Relaxed structures from a DFT study of Sn on Al's site in InAl7N8 (Cm)

They can include metastable forms and reference structures, such as a clean host or a free molecule. Learned potentials proposed many of the starting structures, and made any amorphous part.

A periodic cell (Al27In4N32Sn, charge +1), relaxed in r2SCAN:
64
Lattice="-5.0701 6.3149 5.4776 5.0701 6.3149 -5.4776 -5.1002 6.3149 -5.4806" pbc="T T T"
Al 0.018 11.001 -8.223
N -0.744 9.485 -7.443
Al -2.626 9.42 -7.303
Sn -2.522 12.63 -7.311
N -0.452 12.63 -7.283
Al -2.625 15.842 -7.303
N -3.17 9.476 -5.457
In -0.008 9.478 -5.49
N 2.1 9.491 -5.483
N -3.171 15.784 -5.457
Al -0.037 6.315 -5.444
N 1.918 6.316 -5.446
Al -5.122 9.469 -5.445
Al -5.123 15.792 -5.445
N -3.049 12.631 -5.338
Al 2.54 7.918 -4.577
N -0.68 7.786 -4.485
Al -2.549 7.888 -4.542
N -5.757 7.998 -4.464
N -5.761 10.918 -4.453
Al -2.554 11.021 -4.479
N -0.676 11.167 -4.467
Al -2.553 14.241 -4.478
N -5.761 14.343 -4.452
N -5.757 17.263 -4.463
N 1.839 4.642 -2.785
N 1.84 7.989 -2.784
N -3.157 4.718 -2.725
Al -0.078 4.726 -2.74
Al -5.052 7.945 -2.747
N -3.156 7.913 -2.725
Al -0.077 7.905 -2.74
Al -5.11 11.034 -2.714
N -3.199 11.025 -2.693
Al -0.028 11.075 -2.719
Al -5.11 14.227 -2.713
N -3.199 14.236 -2.693
N -0.69 6.316 -1.964
N -5.814 9.461 -1.966
N -0.735 12.63 -1.963
N -0.592 3.146 -1.81
Al -2.503 3.159 -1.823
Al -2.594 6.315 -1.832
Al -2.503 9.473 -1.823
N -0.591 9.484 -1.811
Al -7.589 12.63 -1.831
N -5.669 12.63 -1.816
Al -2.618 12.63 -1.825
N -3.115 6.316 0.032
In -0.068 6.315 0.032
In -5.078 9.468 -0.012
N -2.97 9.455 -0.005
N -8.052 12.63 -0.004
Al -5.042 6.316 0.085
Al -2.531 11.028 0.901
Al -7.619 11.057 0.936
Al -2.533 4.728 0.965
N -5.745 7.779 1.01
Al -2.533 7.903 0.965
N -5.75 11.159 0.992
N -3.185 4.771 2.762
Al -5.098 7.87 2.759
N -3.184 7.86 2.763
In -5.058 6.315 5.461

A periodic cell (Al27In4N32Sn, charge -1), relaxed in r2SCAN:
64
Lattice="-5.0701 6.3149 5.4776 5.0701 6.3149 -5.4776 -5.1002 6.3149 -5.4806" pbc="T T T"
Al 0.07 11.027 -8.195
Sn -2.449 12.63 -7.455
N -0.74 9.497 -7.441
Al -2.646 9.452 -7.318
Al -2.645 15.809 -7.317
N -3.006 6.315 -5.475
Al -0.032 6.315 -5.451
In 5.054 6.316 -5.46
N -3.167 9.491 -5.47
In 0.007 9.494 -5.484
N 2.114 9.498 -5.483
N -3.168 15.769 -5.47
N 1.92 6.316 -5.445
Al -5.112 9.468 -5.441
N -3.062 12.631 -5.383
Al -5.113 15.793 -5.441
Al -2.545 7.909 -4.566
N -0.692 7.788 -4.528
Al 2.523 7.924 -4.523
N -5.721 10.921 -4.452
Al -2.554 11.056 -4.507
N -0.66 11.177 -4.454
Al -2.553 14.204 -4.507
N -5.721 14.34 -4.452
N -5.752 8.011 -4.44
N -5.752 17.25 -4.44
N 1.693 4.535 -2.832
N -3.093 4.616 -2.783
N -3.093 8.015 -2.782
N 1.693 8.097 -2.832
Al -0.156 4.724 -2.748
Al -5 7.919 -2.718
Al -0.156 7.907 -2.748
Al -5.095 11.028 -2.715
N -3.188 11.047 -2.695
Al -0.01 11.071 -2.707
Al -5.095 14.233 -2.715
N -3.187 14.214 -2.696
N -0.815 6.316 -1.986
N -5.81 9.449 -1.963
N -0.718 12.63 -1.947
Al -2.491 3.129 -1.824
N -0.605 3.117 -1.789
Al -2.822 6.315 -1.814
Al -2.492 9.502 -1.823
N -0.605 9.514 -1.789
Al -7.586 12.63 -1.818
N -5.665 12.631 -1.821
Al -2.604 12.631 -1.818
N -4.852 6.315 -1.737
In -0.074 6.315 -0.04
N -2.956 9.448 -0.006
In -5.064 9.452 -0.006
Al -4.936 6.315 0.116
N -3.007 6.316 0.171
Al -7.615 11.037 0.911
Al -2.486 4.721 0.998
N -5.729 7.768 1.024
Al -2.486 7.911 0.998
Al -2.547 11.023 0.955
N -5.762 11.158 0.95
N -3.166 4.775 2.788
Al -5.08 7.874 2.772
N -3.166 7.856 2.788

A periodic cell (Al27In4N32Sn, charge -3), relaxed in r2SCAN:
64
Lattice="-5.0701 6.3149 5.4776 5.0701 6.3149 -5.4776 -5.1002 6.3149 -5.4806" pbc="T T T"
Al 0.038 11.024 -8.234
N -0.766 9.501 -7.471
Al -2.647 9.495 -7.339
Al -2.647 15.765 -7.339
Sn -2.733 12.629 -7.109
N -3.167 9.502 -5.467
In 0.015 9.489 -5.532
In -5.002 12.63 -5.549
N -3.167 15.759 -5.467
Al -5.113 9.509 -5.441
N 2.116 9.553 -5.44
Al -5.112 15.752 -5.441
N -0.679 7.79 -4.554
Al -2.539 7.898 -4.567
Al 2.52 7.912 -4.594
N -5.759 8.007 -4.488
N -5.755 10.945 -4.463
N -0.665 11.133 -4.458
N -5.754 14.316 -4.463
N -5.759 17.254 -4.488
Al -2.553 10.975 -4.332
Al -2.554 14.286 -4.331
N -3.186 12.631 -4.18
N 1.753 4.597 -2.896
N 1.753 8.033 -2.895
N -3.136 4.64 -2.81
Al -0.127 4.788 -2.751
Al -0.127 7.843 -2.75
Al -5.032 7.922 -2.757
N -3.137 7.991 -2.81
Al -5.06 11.023 -2.745
Al -0.014 11.056 -2.72
Al -5.06 14.237 -2.746
N -3.208 10.813 -2.512
N -3.208 14.447 -2.512
N -0.982 6.315 -2.08
Al -2.694 12.63 -2.139
N -5.836 9.444 -1.993
N -0.745 12.631 -2.02
Al -2.882 6.316 -1.865
N -0.569 3.166 -1.797
Al -2.463 3.26 -1.756
N -4.925 6.316 -1.827
Al -2.463 9.371 -1.756
N -0.569 9.465 -1.797
Al -7.576 12.63 -1.82
N -5.658 12.63 -1.841
In -5.055 9.457 -0.055
In -0.05 12.63 -0.055
Al -5.077 6.316 0.046
N -2.954 9.393 0.037
N -8.089 12.63 -0.013
Al -5.067 12.631 -0.007
N -3.142 12.63 -0.036
N -3.122 6.316 0.144
Al -7.609 11.048 0.911
Al -2.55 11.034 0.883
N -5.749 11.156 0.923
Al -2.504 4.77 1.001
N -5.735 7.813 1.019
Al -2.504 7.862 1.001
N -3.173 4.768 2.805
Al -5.084 7.89 2.758
N -3.172 7.863 2.805

A periodic cell (Al27In4N32Sn, charge -2, atomic moments summing to 0.5 μB), relaxed in r2SCAN:
64
Lattice="-5.0701 6.3149 5.4776 5.0701 6.3149 -5.4776 -5.1002 6.3149 -5.4806" pbc="T T T"
Al 0.083 11.022 -8.211
Sn -2.359 12.631 -7.526
N -0.734 9.497 -7.442
Al -2.643 9.471 -7.312
Al -2.643 15.789 -7.312
N -3.008 6.316 -5.473
Al -0.041 6.315 -5.473
In 5.048 6.315 -5.457
N -3.16 9.495 -5.468
In 0.021 9.484 -5.482
N 2.125 9.468 -5.461
N -3.16 15.765 -5.468
Al -5.104 9.485 -5.449
Al -5.104 15.776 -5.449
N -3.146 12.63 -5.236
Al -2.55 7.915 -4.565
N -0.7 7.782 -4.534
Al 2.553 7.844 -4.485
N -5.71 8.034 -4.464
N -5.746 10.915 -4.451
Al -2.566 11.069 -4.501
N -0.662 11.17 -4.457
Al -2.565 14.192 -4.501
N -5.746 14.345 -4.451
N -5.71 17.227 -4.464
N 1.676 4.514 -2.832
N -3.08 4.603 -2.78
Al -0.158 4.721 -2.753
Al -0.158 7.91 -2.753
N -3.08 8.028 -2.78
N 1.676 8.117 -2.833
Al -4.987 7.924 -2.734
Al -5.093 11.027 -2.725
N -3.19 11.025 -2.681
Al -0.012 11.07 -2.71
Al -5.093 14.233 -2.725
N -3.19 14.235 -2.681
N -0.812 6.315 -1.991
N -5.804 9.449 -1.964
N -0.727 12.63 -1.953
Al -2.491 3.127 -1.802
N -0.608 3.117 -1.79
N -4.792 6.315 -1.774
Al -2.82 6.315 -1.818
Al -2.491 9.504 -1.802
N -0.609 9.514 -1.79
Al -7.596 12.63 -1.819
N -5.683 12.63 -1.839
Al -2.623 12.63 -1.843
In -0.078 6.315 -0.034
In -5.049 9.461 -0.005
N -2.945 9.478 0.017
N -3.188 12.631 -0.027
Al -4.974 6.315 0.082
N -3.026 6.316 0.179
Al -7.62 11.03 0.913
N -5.77 11.164 0.944
Al -2.504 4.709 1.002
N -5.731 7.775 1.021
Al -2.504 7.922 1.002
Al -2.517 11.102 0.993
N -3.17 4.771 2.801
Al -5.082 7.876 2.768
N -3.17 7.86 2.801

A periodic cell (Al27In4N32Sn, atomic moments summing to 0.7 μB), relaxed in r2SCAN:
64
Lattice="-5.0701 6.3149 5.4776 5.0701 6.3149 -5.4776 -5.1002 6.3149 -5.4806" pbc="T T T"
In -0.037 12.631 -10.95
Al 0.041 11.008 -8.203
Sn -2.449 12.631 -7.45
N -0.731 9.479 -7.436
Al -2.626 9.411 -7.306
Al -2.626 15.85 -7.306
N -0.251 12.63 -7.229
N -2.996 6.315 -5.474
N -3.163 9.477 -5.456
In 0.01 9.479 -5.48
N 2.116 9.488 -5.482
N -3.163 15.784 -5.456
Al -0.035 6.315 -5.445
N 1.914 6.315 -5.449
Al -5.114 9.473 -5.442
N -3.003 12.631 -5.409
Al -5.114 15.789 -5.442
N -0.689 7.786 -4.499
Al -2.549 7.893 -4.544
Al 2.541 7.913 -4.534
N -5.735 10.934 -4.46
Al -2.538 11.042 -4.505
N -0.655 11.165 -4.453
Al -2.537 14.219 -4.505
N -5.735 14.327 -4.46
N -5.742 8.012 -4.448
N -5.742 17.249 -4.448
N 1.764 4.53 -2.805
N 1.763 8.101 -2.805
N -3.132 4.692 -2.731
Al -0.101 4.71 -2.744
Al -5.029 7.938 -2.725
N -3.132 7.939 -2.731
Al -0.101 7.921 -2.744
Al -5.097 11.036 -2.719
N -3.187 11.035 -2.708
Al -0.012 11.075 -2.706
Al -5.097 14.225 -2.719
N -3.187 14.226 -2.708
N -0.714 6.315 -1.978
N -5.802 9.467 -1.958
N -0.725 12.63 -1.949
Al -2.498 3.142 -1.82
N -0.602 3.13 -1.797
Al -2.631 6.315 -1.825
Al -2.498 9.489 -1.82
N -0.603 9.501 -1.797
Al -7.583 12.63 -1.82
N -5.663 12.63 -1.818
Al -2.609 12.631 -1.823
In -0.021 6.315 -0.01
In -5.06 9.466 -0.002
N -2.954 9.458 -0.004
Al -5.002 6.316 0.108
N -3.074 6.316 0.065
Al -2.529 11.033 0.944
Al -7.619 11.053 0.933
Al -2.506 4.728 0.97
N -5.725 7.781 1.025
Al -2.506 7.903 0.97
N -5.759 11.159 0.979
N -3.168 4.788 2.768
N -3.167 7.842 2.768
Al -5.082 7.871 2.771

A periodic cell (Al27In4N32Sn, charge +1), relaxed in r2SCAN:
64
Lattice="-5.0701 6.3149 5.4776 5.0701 6.3149 -5.4776 -5.1002 6.3149 -5.4806" pbc="T T T"
Al -0.042 11.044 -8.205
Al -2.631 9.505 -7.362
N -0.747 9.479 -7.446
Al -2.522 12.636 -7.301
N -0.609 12.626 -7.286
Al -2.631 15.8 -7.302
N 1.949 6.323 -5.461
In 0.049 9.52 -5.524
N 2.148 9.479 -5.481
N -3.228 9.599 -5.523
N -2.987 12.657 -5.478
N -3.18 15.781 -5.455
Al -0.047 12.638 -5.435
Al -5.125 15.786 -5.435
N -0.532 7.796 -4.479
Sn -2.574 7.91 -4.519
Al 2.55 7.904 -4.522
N -5.717 8.013 -4.47
N -5.765 10.964 -4.464
Al -2.554 11.113 -4.521
N -0.682 11.157 -4.474
Al -2.556 14.219 -4.527
N -5.771 14.323 -4.468
N -5.765 17.249 -4.461
N -3.195 4.73 -2.715
Al -0.033 4.774 -2.737
N 1.879 4.783 -2.725
Al -5.166 7.917 -2.691
Al 0.022 7.889 -2.693
N 1.921 7.885 -2.713
Al -5.109 11.041 -2.728
N -3.193 11.035 -2.717
Al -0.026 11.07 -2.735
Al -5.114 14.232 -2.732
N -3.201 14.237 -2.722
N -3.243 7.924 -2.57
N -0.735 6.337 -1.972
N -5.822 9.495 -1.959
N -0.734 12.637 -1.997
Al -7.589 12.618 -1.879
Al -2.503 3.159 -1.846
N -0.592 3.172 -1.841
Al -2.614 6.29 -1.776
Al -2.499 9.516 -1.773
N -0.586 9.478 -1.814
N -5.67 12.638 -1.817
Al -2.614 12.645 -1.847
N -8.108 12.526 -0.065
Al -0.092 3.194 0.011
N -3.167 6.313 0.049
In 0.004 6.33 -0.008
In -5.084 9.481 -0.007
N -2.976 9.487 0.033
Al -5.054 12.609 0.007
In -0.066 12.608 -0.036
Al -2.535 4.742 0.962
N -5.749 7.793 1.007
Al -2.544 7.901 0.958
Al -7.627 11.01 0.956
Al -2.538 11.06 0.962
N -5.755 11.186 0.998
Al -5.094 7.887 2.744
N -3.188 4.749 2.752
N -3.179 7.884 2.771

A periodic cell (Al27In4N32Sn, charge -1), relaxed in r2SCAN:
64
Lattice="-5.0701 6.3149 5.4776 5.0701 6.3149 -5.4776 -5.1002 6.3149 -5.4806" pbc="T T T"
Al -0.044 11.035 -8.194
N -0.781 9.476 -7.436
Al -2.69 9.521 -7.344
Al -2.514 12.62 -7.264
N -0.622 12.594 -7.273
Al -2.608 15.821 -7.257
N -3.424 9.693 -5.608
In 4.971 6.36 -5.479
In -0.009 9.465 -5.486
N 2.149 9.546 -5.524
Al -0.051 12.629 -5.439
N -2.999 12.654 -5.445
Al -5.115 15.789 -5.437
N -3.176 15.807 -5.421
Al -2.593 11.058 -4.555
N 0.311 7.72 -4.482
Al 2.279 7.868 -4.519
N -5.887 8.026 -4.459
Sn -2.491 8.045 -4.494
N -0.699 11.157 -4.478
Al -2.563 14.226 -4.526
N -5.758 14.317 -4.468
N -5.725 17.246 -4.457
N -5.808 10.992 -4.447
Al -0.046 4.792 -2.759
N 1.875 4.799 -2.763
N -3.205 4.742 -2.722
Al -5.247 7.92 -2.705
Al 0.107 7.883 -2.687
Al -5.113 11.047 -2.736
N -3.199 11.01 -2.747
Al -0.029 11.058 -2.735
Al -5.124 14.229 -2.719
N -3.208 14.224 -2.72
N -3.372 7.906 -2.514
N 2.01 7.891 -2.537
N -0.759 6.354 -1.981
N -0.696 12.637 -2.009
Al -2.528 3.174 -1.856
N -0.633 3.177 -1.892
N -5.816 9.528 -1.934
Al -2.569 12.602 -1.894
Al -2.658 6.319 -1.787
Al -2.523 9.465 -1.806
N -0.586 9.465 -1.812
Al -7.608 12.632 -1.837
N -5.674 12.638 -1.813
N -2.998 12.477 -0.093
Al -0.208 3.194 0.008
In -0.001 6.313 -0.021
In -5.061 9.481 -0.001
N -2.957 9.454 0.031
N -8.146 12.579 -0.042
Al -4.927 12.564 -0.024
N -3.18 6.317 0.06
Al -2.487 11.021 0.938
Al -7.64 11.07 0.949
Al -2.564 4.747 0.963
N -5.755 7.794 0.993
Al -2.536 7.886 0.96
N -5.757 11.198 0.972
Al -5.098 7.892 2.732
N -3.195 4.75 2.769
N -3.185 7.889 2.759

A periodic cell (Al27In4N32Sn, charge -3), relaxed in r2SCAN:
64
Lattice="-5.0701 6.3149 5.4776 5.0701 6.3149 -5.4776 -5.1002 6.3149 -5.4806" pbc="T T T"
Al -0.022 11.044 -8.206
N -0.759 9.48 -7.475
Al -2.659 9.586 -7.39
Al 2.516 9.473 -7.282
Al -2.511 12.63 -7.25
N -0.61 12.592 -7.258
Al -2.606 15.81 -7.237
N -3.468 10.108 -5.8
N 1.974 9.521 -5.527
In -5.038 12.546 -5.462
In -5.049 6.486 -5.437
In -0.235 9.366 -5.429
Al -0.023 12.616 -5.428
N -2.948 12.74 -5.419
Al -5.09 15.796 -5.429
N -3.159 15.762 -5.397
Sn -2.802 8.087 -4.669
Al -2.555 11.125 -4.567
Al 2.164 7.861 -4.491
N -0.678 11.174 -4.454
Al -2.519 14.247 -4.493
N -5.729 14.297 -4.481
N -5.683 17.295 -4.488
N 0.197 7.642 -4.41
N -6.114 8.034 -4.38
N -5.834 10.929 -4.434
N 1.916 4.844 -2.836
N -3.183 11.004 -2.754
N -3.185 4.732 -2.715
Al -0.001 4.749 -2.705
Al -5.232 7.913 -2.725
Al -5.103 11.02 -2.74
Al -0.014 11.055 -2.716
Al -5.097 14.224 -2.73
N -3.188 14.22 -2.71
Al 0.077 7.843 -2.631
N 1.946 7.889 -2.487
N -3.329 7.903 -2.43
N -0.686 12.618 -1.961
N -0.656 3.135 -1.856
N -0.739 6.302 -1.924
N -5.801 9.513 -1.903
Al -7.557 12.571 -1.887
N -5.633 12.625 -1.852
Al -2.563 12.602 -1.867
Al -2.628 6.306 -1.773
Al -2.494 9.455 -1.813
N -0.577 9.46 -1.805
N -7.964 12.316 -0.161
N -3.077 12.482 -0.11
Al -0.113 3.105 0.04
In -4.992 9.446 0.007
N -2.895 9.464 0.038
Al -5.002 12.522 0.003
N -3.158 6.299 0.076
Al -2.592 4.677 0.94
Al -2.448 11.074 0.897
N -5.706 7.782 1.023
Al -2.5 7.876 0.958
Al -7.574 10.99 0.964
N -5.702 11.107 1.033
N -3.193 4.707 2.733
Al -5.08 7.873 2.778
N -3.156 7.89 2.766

A periodic cell (Al27In4N32Sn, charge -3, atomic moments summing to 1.2 μB), relaxed in r2SCAN:
64
Lattice="-5.0701 6.3149 5.4776 5.0701 6.3149 -5.4776 -5.1002 6.3149 -5.4806" pbc="T T T"
Al -0.018 11.06 -8.22
N -0.733 9.498 -7.522
Al -2.641 9.506 -7.316
Al -2.526 12.611 -7.252
N -0.643 12.577 -7.264
Al -2.631 15.816 -7.237
N -3.491 9.968 -5.701
In -0.157 9.384 -5.491
N 2.045 9.521 -5.521
In -5.073 12.577 -5.479
In -5.041 6.457 -5.443
Al -0.032 12.613 -5.442
N -2.976 12.689 -5.424
Al -5.107 15.801 -5.425
N -3.174 15.752 -5.396
Sn -2.588 8.084 -4.701
Al 2.217 7.857 -4.503
Al -2.574 11.085 -4.537
N -0.685 11.156 -4.466
Al -2.533 14.221 -4.508
N -5.737 14.3 -4.481
N -5.688 17.303 -4.488
N 0.254 7.66 -4.444
N -5.989 8.05 -4.413
N -5.848 10.968 -4.429
N 1.904 4.794 -2.777
N -3.182 4.737 -2.715
Al -0.012 4.759 -2.735
Al -5.251 7.922 -2.682
Al 0.056 7.865 -2.672
Al -5.11 11.029 -2.736
N -3.193 11.018 -2.73
Al -0.022 11.056 -2.721
Al -5.097 14.225 -2.734
N -3.185 14.216 -2.713
N 1.966 7.883 -2.513
N -3.453 7.908 -2.268
N -0.752 6.317 -1.951
N -0.683 12.63 -1.971
N -0.653 3.151 -1.871
N -5.846 9.54 -1.912
Al -7.565 12.61 -1.868
Al -2.554 12.601 -1.862
Al -2.548 3.164 -1.825
Al -2.652 6.325 -1.769
Al -2.503 9.436 -1.834
N -0.57 9.467 -1.796
N -5.636 12.628 -1.847
N -8.023 12.331 -0.14
N -3.031 12.481 -0.088
Al -0.182 3.179 0.029
In -4.983 9.437 -0.026
N -2.886 9.478 0.047
Al -4.964 12.53 -0.015
N -3.167 6.289 0.089
Al -2.452 11.053 0.936
Al -2.6 4.702 0.961
N -5.725 7.781 1.003
Al -2.512 7.881 0.95
Al -7.58 10.985 0.965
N -5.704 11.119 0.996
N -3.174 7.882 2.744
N -3.202 4.724 2.751
Al -5.086 7.879 2.751

A periodic cell (Al27In4N32Sn, charge -2, atomic moments summing to 0.5 μB), relaxed in r2SCAN:
64
Lattice="-5.0701 6.3149 5.4776 5.0701 6.3149 -5.4776 -5.1002 6.3149 -5.4806" pbc="T T T"
Al -0.036 11.052 -8.213
N -0.75 9.497 -7.502
Al -2.659 9.489 -7.308
Al -2.528 12.606 -7.263
N -0.645 12.584 -7.274
Al -2.62 15.821 -7.248
N -3.469 9.76 -5.616
In 4.981 6.363 -5.48
In -0.045 9.436 -5.525
N 2.127 9.536 -5.517
Al -0.049 12.62 -5.45
N -2.993 12.653 -5.436
Al -5.11 15.79 -5.433
N -3.17 15.796 -5.407
Sn -2.403 8.087 -4.596
N 0.342 7.695 -4.467
Al 2.279 7.858 -4.508
N -5.894 8.025 -4.458
Al -2.59 11.049 -4.541
N -0.688 11.15 -4.482
Al -2.558 14.22 -4.523
N -5.757 14.306 -4.482
N -5.726 17.249 -4.468
N -5.835 10.989 -4.439
Al -0.039 4.777 -2.755
N 1.877 4.776 -2.765
N -3.201 4.733 -2.719
Al -5.25 7.912 -2.7
Al 0.076 7.887 -2.691
Al -5.119 11.041 -2.738
N -3.209 11.015 -2.742
Al -0.024 11.06 -2.733
Al -5.122 14.226 -2.732
N -3.206 14.215 -2.719
N -3.413 7.876 -2.478
N 2.001 7.888 -2.522
N -0.76 6.34 -1.978
N -0.7 12.642 -2.012
N -0.652 3.167 -1.893
Al -2.507 9.427 -1.873
N -5.832 9.527 -1.937
Al -2.571 12.593 -1.89
Al -2.543 3.168 -1.846
Al -2.663 6.319 -1.795
N -0.564 9.478 -1.797
N -5.66 12.631 -1.823
Al -7.594 12.657 -1.807
N -2.995 12.466 -0.093
Al -0.222 3.201 0.01
In 0.005 6.293 -0.021
N -2.935 9.446 0.002
In -5.036 9.469 -0.021
N -8.156 12.534 -0.026
Al -4.926 12.559 -0.027
N -3.179 6.307 0.061
Al -2.536 7.881 0.949
Al -2.483 11.006 0.933
Al -2.587 4.739 0.97
N -5.75 7.789 0.985
Al -7.634 11.057 0.96
N -5.747 11.183 0.97
Al -5.101 7.893 2.725
N -3.192 7.887 2.747
N -3.193 4.76 2.783

A periodic cell (Al27In4N32Sn, atomic moments summing to 0.7 μB), relaxed in r2SCAN:
64
Lattice="-5.0701 6.3149 5.4776 5.0701 6.3149 -5.4776 -5.1002 6.3149 -5.4806" pbc="T T T"
Al -0.044 11.041 -8.203
Al -2.653 9.525 -7.382
N -0.755 9.477 -7.444
Al -2.532 12.625 -7.295
N -0.631 12.608 -7.285
Al -2.631 15.806 -7.286
N -3.347 9.708 -5.642
In 0.025 9.496 -5.502
N 2.133 9.483 -5.481
In -5.091 12.627 -5.482
N -2.988 12.661 -5.467
Al -0.05 12.633 -5.441
Al -5.123 15.789 -5.437
N -3.178 15.796 -5.44
N -0.37 7.724 -4.478
Al 2.517 7.893 -4.524
N -5.752 8.023 -4.466
Sn -2.496 8.054 -4.465
N -5.798 10.967 -4.454
Al -2.564 11.07 -4.543
N -0.681 11.162 -4.475
Al -2.556 14.222 -4.53
N -5.763 14.32 -4.47
N -5.742 17.263 -4.47
N 1.881 4.797 -2.772
N -3.2 4.726 -2.714
Al -0.033 4.768 -2.747
Al -5.183 7.908 -2.685
Al 0.045 7.87 -2.687
N 1.942 7.886 -2.687
Al -5.115 11.035 -2.731
N -3.202 11.035 -2.724
Al -0.03 11.064 -2.731
Al -5.118 14.229 -2.729
N -3.204 14.229 -2.724
N -3.307 7.876 -2.48
N -0.737 6.323 -1.959
N -0.718 12.636 -1.984
N -0.628 3.166 -1.866
N -5.829 9.496 -1.95
Al -2.599 12.633 -1.859
Al -2.525 3.157 -1.847
Al -2.625 6.282 -1.758
Al -2.503 9.481 -1.813
N -0.576 9.466 -1.812
Al -7.591 12.634 -1.848
N -5.669 12.632 -1.823
Al -0.129 3.207 -0.006
In -5.061 9.468 -0.013
N -2.955 9.484 0.019
N -8.072 12.596 -0.023
Al -5.019 12.572 -0.007
N -3.088 12.613 -0.012
In -0.021 12.644 -0.019
N -3.174 6.301 0.069
Al -2.513 11.059 0.935
Al -2.557 4.739 0.977
N -5.748 7.79 0.999
Al -2.538 7.897 0.951
Al -7.622 11.044 0.953
N -5.747 11.162 0.987
Al -5.098 7.887 2.737
N -3.192 4.756 2.775
N -3.182 7.887 2.758

A periodic cell (Al27In4N32Sn, charge +1), relaxed in r2SCAN:
64
Lattice="-5.0701 6.3149 5.4776 5.0701 6.3149 -5.4776 -5.1002 6.3149 -5.4806" pbc="T T T"
Al -0.029 10.986 -8.206
N -0.751 9.457 -7.446
Al -2.632 9.464 -7.316
Al -2.576 12.598 -7.282
Al -2.69 15.814 -7.28
N -0.648 12.516 -7.223
N -2.972 6.322 -5.475
N 1.908 6.303 -5.461
N -3.17 9.466 -5.454
In -0.008 9.487 -5.503
N 2.1 9.483 -5.481
In -5.096 12.635 -5.463
N -2.991 12.626 -5.454
Al -0.034 6.318 -5.447
Al -0.026 12.609 -5.389
Al -5.121 15.786 -5.423
N -3.181 15.794 -5.43
Al -2.495 7.895 -4.563
Al 2.474 7.891 -4.556
N -5.812 8 -4.61
N -0.633 7.792 -4.466
N -5.751 10.924 -4.46
Al -2.558 11.047 -4.518
N -0.685 11.146 -4.456
Al -2.555 14.209 -4.52
N -5.764 14.323 -4.459
N -5.756 17.269 -4.463
N -3.191 4.727 -2.708
N 1.887 4.743 -2.719
Al -0.019 4.759 -2.727
Sn -5.114 7.914 -2.721
N -3.049 7.906 -2.713
Al -0.002 7.88 -2.718
N 1.931 7.875 -2.708
N -3.195 11.023 -2.708
Al -5.101 11.089 -2.723
Al -0.02 11.07 -2.73
Al -5.105 14.226 -2.724
N -3.193 14.23 -2.714
N -0.738 12.628 -1.991
N -0.686 6.319 -1.95
N -5.867 9.597 -1.885
Al -2.506 3.156 -1.833
N -0.589 3.167 -1.839
Al -2.554 6.279 -1.802
Al -2.453 9.506 -1.806
N -0.548 9.477 -1.802
Al -7.589 12.64 -1.836
Al -2.619 12.633 -1.833
N -5.672 12.65 -1.814
In 0.024 12.594 -0.067
Al -0.014 3.185 -0.015
N -3.15 6.312 0.028
N -2.955 9.475 0.005
In -5.061 9.504 0.052
Al -2.533 4.728 0.962
N -5.744 7.786 0.999
Al -2.536 7.895 0.959
Al -7.624 11.06 0.961
Al -2.533 11.056 0.958
N -5.754 11.19 1.023
Al -5.098 7.879 2.747
N -3.184 4.768 2.763
N -3.187 7.875 2.76

A periodic cell (Al27In4N32Sn, charge -1), relaxed in r2SCAN:
64
Lattice="-5.0701 6.3149 5.4776 5.0701 6.3149 -5.4776 -5.1002 6.3149 -5.4806" pbc="T T T"
Al -0.045 10.966 -8.207
N -0.745 9.429 -7.445
Al -2.625 9.47 -7.322
Al -2.601 12.575 -7.285
Al -2.778 15.866 -7.286
N -0.763 12.327 -7.208
In -5.071 6.341 -5.451
Al -0.014 6.303 -5.462
N -3.161 9.475 -5.465
In 0.005 9.533 -5.505
N 2.113 9.483 -5.464
Al -0.057 12.662 -5.46
N 1.929 6.318 -5.442
Al -5.116 9.489 -5.432
N -3.024 12.639 -5.444
N -3.23 15.793 -5.415
Al -2.442 7.895 -4.597
N -0.573 7.799 -4.529
Al 2.515 7.904 -4.495
N -5.754 10.963 -4.475
Al -2.564 11.061 -4.523
N -0.699 11.182 -4.453
Al -2.574 14.219 -4.515
N -5.775 14.328 -4.464
N -5.755 17.275 -4.466
N -5.765 8.03 -4.443
N -2.818 7.904 -2.8
N -3.185 4.718 -2.717
Al -0.024 4.727 -2.742
N 1.86 4.721 -2.735
Al -0.058 7.878 -2.743
N 1.882 7.879 -2.686
N -3.204 11.038 -2.704
Al -5.132 11.137 -2.727
Al -0.06 11.112 -2.725
Al -5.101 14.235 -2.731
N -3.195 14.235 -2.701
Sn -5.042 7.968 -2.423
N -0.666 6.285 -1.965
N -6.072 9.867 -1.873
N -0.737 12.649 -1.917
Al -2.502 3.159 -1.816
N -0.588 3.156 -1.798
Al -2.541 6.304 -1.842
Al -2.456 9.482 -1.823
N -0.538 9.503 -1.808
Al -7.588 12.626 -1.85
Al -2.614 12.641 -1.81
N -5.665 12.704 -1.824
In -5.067 9.436 -0.061
N -3.141 6.316 0.008
In -0.013 6.338 -0.006
N -2.919 9.498 0.013
N -8.029 12.63 -0.016
Al -0.052 9.486 0.052
Al -2.55 7.904 0.945
Al -7.604 11.047 0.939
Al -2.54 4.747 0.958
Al -2.53 11.06 0.961
N -5.73 11.152 1.004
N -5.782 7.788 1.055
N -3.264 4.818 2.719
Al -5.105 7.879 2.769
N -3.192 7.88 2.755
